Relaxed structures from a DFT study of AlCl adsorbed on Rh(111)

They can include metastable forms and reference structures, such as a clean host or a free molecule. Learned potentials proposed many of the starting structures, and made any amorphous part.

A slab (AlClRh64), relaxed in rev-vdW-DF2 with the first 32 atoms held:
66
Lattice="10.7803 0 0 -5.3901 9.336 0 0 0 22.5" pbc="T T F"
Rh 0 1.556 6
Rh 2.695 1.556 6
Rh 5.39 1.556 6
Rh 8.085 1.556 6
Rh -1.347 3.89 6
Rh 1.347 3.89 6
Rh 4.043 3.89 6
Rh 6.738 3.89 6
Rh -2.695 6.224 6
Rh 0 6.224 6
Rh 2.695 6.224 6
Rh 5.39 6.224 6
Rh -4.043 8.558 6
Rh -1.348 8.558 6
Rh 1.348 8.558 6
Rh 4.043 8.558 6
Rh 1.347 0.778 8.2
Rh 4.043 0.778 8.2
Rh 6.738 0.778 8.2
Rh 9.433 0.778 8.2
Rh 0 3.112 8.2
Rh 2.695 3.112 8.2
Rh 5.39 3.112 8.2
Rh 8.085 3.112 8.2
Rh -1.347 5.446 8.2
Rh 1.347 5.446 8.2
Rh 4.043 5.446 8.2
Rh 6.738 5.446 8.2
Rh -2.695 7.78 8.2
Rh 0 7.78 8.2
Rh 2.695 7.78 8.2
Rh 5.39 7.78 8.2
Rh 5.381 0 10.373
Rh 8.084 0.001 10.374
Rh 1.342 2.335 10.366
Rh 4.037 2.337 10.37
Rh 6.733 2.342 10.373
Rh 9.427 2.337 10.37
Rh -0.007 4.672 10.366
Rh 2.691 4.672 10.366
Rh 5.391 4.672 10.365
Rh 8.075 4.672 10.362
Rh -1.356 7.009 10.362
Rh 1.342 7.005 10.37
Rh 4.041 7.009 10.363
Rh 6.731 7.006 10.39
Rh -2.698 9.333 10.365
Rh 5.384 9.333 10.363
Rh -0.009 1.564 12.535
Rh 2.687 1.565 12.536
Rh 5.384 1.56 12.534
Rh 8.077 1.564 12.536
Rh -1.356 3.89 12.535
Rh 1.339 3.894 12.528
Rh 4.031 3.892 12.536
Rh 6.73 3.886 12.54
Rh -0.005 6.231 12.536
Rh 2.684 6.227 12.535
Rh -1.349 8.567 12.54
Rh 1.336 8.561 12.536
Rh 4.024 8.569 12.539
Rh -2.651 6.198 12.565
Rh 5.332 6.203 12.567
Rh -4.054 8.618 12.568
Al -4.042 7 14.424
Cl 6.742 6.99 16.521

A slab (AlClRh64), relaxed in rev-vdW-DF2 with the first 32 atoms held:
66
Lattice="10.7803 0 0 -5.3901 9.336 0 0 0 22.5" pbc="T T F"
Rh 0 1.556 6
Rh 2.695 1.556 6
Rh 5.39 1.556 6
Rh 8.085 1.556 6
Rh -1.347 3.89 6
Rh 1.347 3.89 6
Rh 4.043 3.89 6
Rh 6.738 3.89 6
Rh -2.695 6.224 6
Rh 0 6.224 6
Rh 2.695 6.224 6
Rh 5.39 6.224 6
Rh -4.043 8.558 6
Rh -1.348 8.558 6
Rh 1.348 8.558 6
Rh 4.043 8.558 6
Rh 1.347 0.778 8.2
Rh 4.043 0.778 8.2
Rh 6.738 0.778 8.2
Rh 9.433 0.778 8.2
Rh 0 3.112 8.2
Rh 2.695 3.112 8.2
Rh 5.39 3.112 8.2
Rh 8.085 3.112 8.2
Rh -1.347 5.446 8.2
Rh 1.347 5.446 8.2
Rh 4.043 5.446 8.2
Rh 6.738 5.446 8.2
Rh -2.695 7.78 8.2
Rh 0 7.78 8.2
Rh 2.695 7.78 8.2
Rh 5.39 7.78 8.2
Rh 2.692 0.004 10.366
Rh 5.392 0.005 10.365
Rh 8.075 0.004 10.362
Rh 10.773 0.004 10.367
Rh 1.342 2.337 10.37
Rh 4.042 2.341 10.363
Rh 6.732 2.337 10.39
Rh 9.424 2.341 10.362
Rh -0.009 4.668 10.373
Rh 2.693 4.669 10.374
Rh 5.384 4.665 10.363
Rh 8.082 4.665 10.365
Rh -1.353 7.005 10.37
Rh 1.343 7.01 10.373
Rh 4.037 7.005 10.37
Rh 6.733 7.003 10.366
Rh -0.004 1.563 12.535
Rh 2.684 1.559 12.535
Rh -1.348 3.899 12.54
Rh 1.337 3.893 12.536
Rh 4.024 3.901 12.539
Rh -2.703 6.233 12.536
Rh -0.006 6.228 12.534
Rh 2.687 6.232 12.536
Rh 5.382 6.232 12.535
Rh -4.05 8.562 12.528
Rh -1.359 8.56 12.536
Rh 1.34 8.554 12.54
Rh 4.034 8.558 12.535
Rh 5.332 1.536 12.568
Rh 8.129 1.531 12.565
Rh 6.726 3.95 12.568
Al 6.739 2.333 14.424
Cl 6.738 2.334 16.521

A slab (AlClRh64), relaxed in rev-vdW-DF2 with the first 32 atoms held:
66
Lattice="10.7803 0 0 -5.3901 9.336 0 0 0 22.5" pbc="T T F"
Rh 0 1.556 6
Rh 2.695 1.556 6
Rh 5.39 1.556 6
Rh 8.085 1.556 6
Rh -1.347 3.89 6
Rh 1.347 3.89 6
Rh 4.043 3.89 6
Rh 6.738 3.89 6
Rh -2.695 6.224 6
Rh 0 6.224 6
Rh 2.695 6.224 6
Rh 5.39 6.224 6
Rh -4.043 8.558 6
Rh -1.348 8.558 6
Rh 1.348 8.558 6
Rh 4.043 8.558 6
Rh 1.347 0.778 8.2
Rh 4.043 0.778 8.2
Rh 6.738 0.778 8.2
Rh 9.433 0.778 8.2
Rh 0 3.112 8.2
Rh 2.695 3.112 8.2
Rh 5.39 3.112 8.2
Rh 8.085 3.112 8.2
Rh -1.347 5.446 8.2
Rh 1.347 5.446 8.2
Rh 4.043 5.446 8.2
Rh 6.738 5.446 8.2
Rh -2.695 7.78 8.2
Rh 0 7.78 8.2
Rh 2.695 7.78 8.2
Rh 5.39 7.78 8.2
Rh -0.003 0.008 10.371
Rh 5.382 0.007 10.37
Rh 8.079 0.004 10.364
Rh -1.347 2.337 10.37
Rh 1.348 2.341 10.378
Rh 4.032 2.34 10.376
Rh 6.727 2.338 10.37
Rh -0.01 4.674 10.352
Rh 2.69 4.665 10.378
Rh 5.389 4.674 10.352
Rh 8.08 4.671 10.371
Rh -1.352 7.006 10.372
Rh 1.345 7.001 10.37
Rh 4.034 7.001 10.371
Rh 6.732 7.006 10.371
Rh -2.701 9.334 10.352
Rh -0.016 1.558 12.55
Rh 5.387 1.558 12.549
Rh 8.078 1.56 12.531
Rh -1.359 3.894 12.532
Rh 6.73 3.895 12.532
Rh -2.704 6.229 12.535
Rh -0.009 6.232 12.532
Rh 5.384 6.229 12.532
Rh -4.05 8.561 12.532
Rh -1.356 8.562 12.532
Rh 1.34 8.562 12.531
Rh 4.032 8.564 12.531
Rh 2.69 1.523 12.568
Rh 1.301 3.917 12.571
Rh 4.069 3.911 12.568
Rh 2.686 6.237 12.55
Al 2.683 3.119 14.45
Cl 2.681 3.122 16.546
